Relaxed structures: P63/mcm Sc5Si3(0001) on Fm-3m Ca(111)

1 cell of Sc5Si3(0001) on 4 of Ca(111), with [2-1-10] along [10-1]; the film is strained by −0.3% and −0.3% in the plane and +0.3% along its normal. The learned potential PET-MAD placed the film on the substrate, for up to three pairs of terminations. DFT then relaxed up to 6 Å on each side of the interface, with the rest of the substrate held and the rest of the film rigid, and the same atoms of each slab alone.

The interface (16 Ca, 20 Sc and 12 Si atoms), relaxed in r2SCAN+rVV10:
48
Lattice="7.8559 0 0 -3.928 6.8034 0 0 0 35.84" pbc="T T F"
Ca -0.001 0.012 6.84
Ca 3.927 0.012 6.84
Ca -1.965 3.413 6.84
Ca 1.963 3.413 6.84
Ca 1.966 1.136 9.982
Ca 5.894 1.136 9.982
Ca 0.002 4.538 9.982
Ca 3.93 4.538 9.982
Ca 3.908 2.181 13.025
Ca -0.012 2.312 13.115
Ca -2.053 5.728 13.248
Ca 1.932 5.678 13.306
Ca 5.706 3.262 16.082
Ca 2.173 3.076 16.192
Ca 7.625 0.288 16.707
Ca -0.186 6.125 16.793
Si 1.997 0.68 18.846
Si -1.149 3.346 18.879
Si 2.001 6.001 18.936
Sc 4.529 1.703 19.081
Sc 4.524 4.951 19.092
Sc 1.614 3.348 19.257
Sc -0.35 1.059 20.242
Sc -0.391 5.627 20.262
Si 5.113 0.655 21.765
Si 0.459 3.34 21.832
Sc 5.48 3.337 21.839
Si -2.749 6.022 21.789
Sc 2.599 1.676 21.862
Sc 2.595 5.004 21.863
Sc -0.381 1.067 23.241
Sc -0.371 5.615 23.243
Si 2.016 0.671 24.727
Sc 4.515 1.682 24.675
Si -1.217 3.341 24.729
Sc 1.64 3.341 24.673
Sc 4.516 5.001 24.677
Si 2.015 6.009 24.729
Sc -0.371 1.071 26.179
Sc -0.372 5.609 26.178
Sc 2.596 1.675 27.443
Sc 5.478 3.339 27.45
Sc 2.598 5.005 27.443
Si 5.134 0.612 27.715
Si 0.409 3.342 27.709
Si -2.724 6.068 27.716
Sc -0.37 1.081 29.058
Sc -0.369 5.606 29.056

The strained slab of P63/mcm Sc5Si3(0001) alone (20 Sc and 12 Si atoms), relaxed in r2SCAN+rVV10:
32
Lattice="7.8559 0 0 -3.928 6.8034 0 0 0 23.04" pbc="T T F"
Si 2.041 0.743 6.498
Sc 4.556 1.583 6.505
Si -1.315 3.341 6.495
Sc 1.512 3.341 6.506
Sc 4.556 5.099 6.505
Si 2.041 5.939 6.497
Sc -0.387 1.074 7.677
Sc -0.387 5.608 7.676
Si 5.097 0.647 9.266
Sc 2.586 1.685 9.261
Si 0.43 3.341 9.267
Sc 5.453 3.341 9.261
Sc 2.586 4.996 9.261
Si -2.759 6.035 9.267
Sc -0.388 1.073 10.716
Sc -0.386 5.609 10.715
Sc 4.499 1.683 12.135
Sc 1.625 3.341 12.134
Sc 4.5 5.002 12.137
Si 2.001 0.671 12.187
Si -1.233 3.342 12.19
Si 1.999 6.009 12.19
Sc -0.387 1.071 13.64
Sc -0.388 5.609 13.639
Sc 2.581 1.676 14.903
Sc 5.463 3.339 14.91
Sc 2.582 5.005 14.904
Si 5.119 0.612 15.176
Si 0.394 3.342 15.17
Si -2.739 6.068 15.176
Sc -0.386 1.081 16.518
Sc -0.385 5.607 16.517

The interface (16 Ca, 20 Sc and 12 Si atoms), relaxed in r2SCAN+rVV10:
48
Lattice="7.8559 0 0 -3.928 6.8034 0 0 0 35.84" pbc="T T F"
Ca -0.001 0.012 6.71
Ca 3.927 0.012 6.71
Ca -1.965 3.413 6.71
Ca 1.963 3.413 6.71
Ca 1.966 1.136 9.852
Ca 5.894 1.136 9.852
Ca 0.002 4.538 9.852
Ca 3.93 4.538 9.852
Ca 1.964 5.63 12.803
Ca -0.121 2.086 13.137
Ca -1.779 5.614 13.128
Ca 3.867 2.413 13.156
Ca 4.447 0.249 16.014
Ca 1.421 3.603 16.027
Ca 3.961 6.1 16.006
Ca 5.89 3.314 17.12
Sc 1.965 1.033 17.744
Si 0.416 2.849 19.05
Si 4.307 1.468 19.054
Si -2.762 5.592 19.059
Sc 6.84 0.422 19.228
Sc 2.926 3.92 19.231
Sc 0.053 5.562 19.228
Sc 5.893 3.299 20.48
Sc 1.96 1.036 20.572
Sc 4.935 0.418 22.026
Si -0.428 1.452 21.996
Si 3.522 2.894 21.994
Sc 1.01 3.913 22.028
Si -1.132 5.556 21.994
Sc 3.874 5.57 22.026
Sc 1.963 1.032 23.464
Sc 5.891 3.299 23.465
Sc 6.851 0.433 24.873
Si 4.332 1.419 24.907
Si 0.447 2.89 24.902
Sc 2.929 3.905 24.874
Si -2.815 5.593 24.907
Sc 0.04 5.566 24.872
Sc 5.895 3.299 26.289
Sc 1.96 1.032 26.488
Sc 4.885 0.444 27.604
Sc 1.013 3.856 27.606
Sc 3.92 5.599 27.614
Si -0.5 1.472 27.809
Si 3.581 2.944 27.798
Si -1.113 5.479 27.805
Sc 5.89 3.305 29.145

The strained slab of P63/mcm Sc5Si3(0001) alone (20 Sc and 12 Si atoms), relaxed in r2SCAN+rVV10:
32
Lattice="7.8559 0 0 -3.928 6.8034 0 0 0 25.6" pbc="T T F"
Sc 1.966 1.024 7.091
Si 4.292 1.376 8.416
Si 0.497 2.863 8.412
Si -2.822 5.637 8.413
Sc 6.864 0.495 8.644
Sc 2.985 3.85 8.646
Sc -0.025 5.531 8.647
Sc 5.894 3.293 9.773
Sc 1.963 1.023 9.951
Si -0.437 1.445 11.34
Si 3.53 2.893 11.34
Si -1.127 5.537 11.342
Sc 4.926 0.419 11.373
Sc 1.008 3.89 11.375
Sc 3.888 5.566 11.374
Sc 1.964 1.024 12.807
Sc 5.892 3.291 12.809
Sc 6.852 0.425 14.216
Si 0.447 2.882 14.245
Sc 2.93 3.896 14.217
Si -2.814 5.584 14.25
Sc 0.041 5.558 14.215
Si 4.333 1.411 14.25
Sc 5.896 3.291 15.632
Sc 1.96 1.024 15.832
Sc 4.886 0.436 16.947
Sc 1.013 3.848 16.949
Sc 3.92 5.591 16.957
Si 3.582 2.936 17.142
Si -1.112 5.471 17.149
Si -0.5 1.464 17.152
Sc 5.89 3.297 18.488

The interface (16 Ca, 20 Sc and 12 Si atoms), relaxed in r2SCAN+rVV10:
48
Lattice="7.8559 0 0 -3.928 6.8034 0 0 0 35.84" pbc="T T F"
Ca -0.001 0.012 7.037
Ca 3.927 0.012 7.037
Ca -1.965 3.413 7.037
Ca 1.963 3.413 7.037
Ca 1.966 1.136 10.179
Ca 5.894 1.136 10.179
Ca 0.002 4.538 10.179
Ca 3.93 4.538 10.179
Ca 1.967 5.629 13.284
Ca -0.073 2.22 13.363
Ca 3.949 2.311 13.385
Ca -1.908 5.604 13.352
Ca 4.051 0.052 16.381
Ca 1.778 3.338 16.406
Ca 3.99 6.586 16.362
Ca 5.868 3.349 17.294
Sc 1.999 1.021 18.847
Sc 1.998 5.567 18.858
Si 4.35 0.57 20.223
Si 1.218 3.292 20.216
Si 4.356 6.017 20.221
Sc 6.893 1.622 20.362
Sc 3.99 3.291 20.379
Sc -0.961 4.967 20.375
Sc 1.997 1.027 21.712
Sc 2.001 5.56 21.71
Si 7.476 0.611 23.163
Sc 4.971 1.634 23.211
Sc -0.014 3.292 23.211
Si 2.832 3.292 23.166
Sc 4.971 4.952 23.213
Si -0.379 5.976 23.163
Sc 2.001 5.56 24.649
Sc 2 1.024 24.65
Si 4.387 0.621 26.088
Sc 6.896 1.621 26.069
Si 1.158 3.293 26.097
Sc 3.998 3.294 26.067
Sc -0.959 4.967 26.07
Si 4.387 5.964 26.094
Sc 2.002 1.021 27.65
Sc 1.999 5.562 27.649
Si 7.417 0.719 28.81
Sc 4.903 1.516 28.841
Si 2.958 3.291 28.803
Sc 4.901 5.072 28.849
Si -0.442 5.862 28.816
Sc 0.127 3.291 28.854

The strained slab of P63/mcm Sc5Si3(0001) alone (20 Sc and 12 Si atoms), relaxed in r2SCAN+rVV10:
32
Lattice="7.8559 0 0 -3.928 6.8034 0 0 0 23.04" pbc="T T F"
Sc 2 1.008 6.488
Sc 2.001 5.552 6.488
Si 4.378 0.595 7.788
Si 1.175 3.281 7.782
Si 4.378 5.966 7.79
Sc 6.923 1.559 8.134
Sc 3.941 3.28 8.135
Sc -0.933 5.003 8.134
Sc 2.002 1.015 9.362
Sc 2 5.546 9.361
Si 7.475 0.603 10.836
Si 2.837 3.28 10.839
Si -0.381 5.958 10.837
Sc 4.971 1.621 10.889
Sc -0.013 3.28 10.89
Sc 4.972 4.939 10.887
Sc 2 1.012 12.315
Sc 2.001 5.547 12.314
Sc 6.896 1.608 13.733
Sc 3.999 3.281 13.732
Sc -0.959 4.954 13.735
Si 4.388 0.609 13.753
Si 1.158 3.28 13.761
Si 4.387 5.951 13.759
Sc 2.002 1.009 15.315
Sc 1.999 5.55 15.313
Si 7.417 0.707 16.475
Sc 4.903 1.503 16.506
Sc 0.127 3.279 16.518
Si 2.958 3.279 16.468
Sc 4.901 5.06 16.514
Si -0.442 5.85 16.48
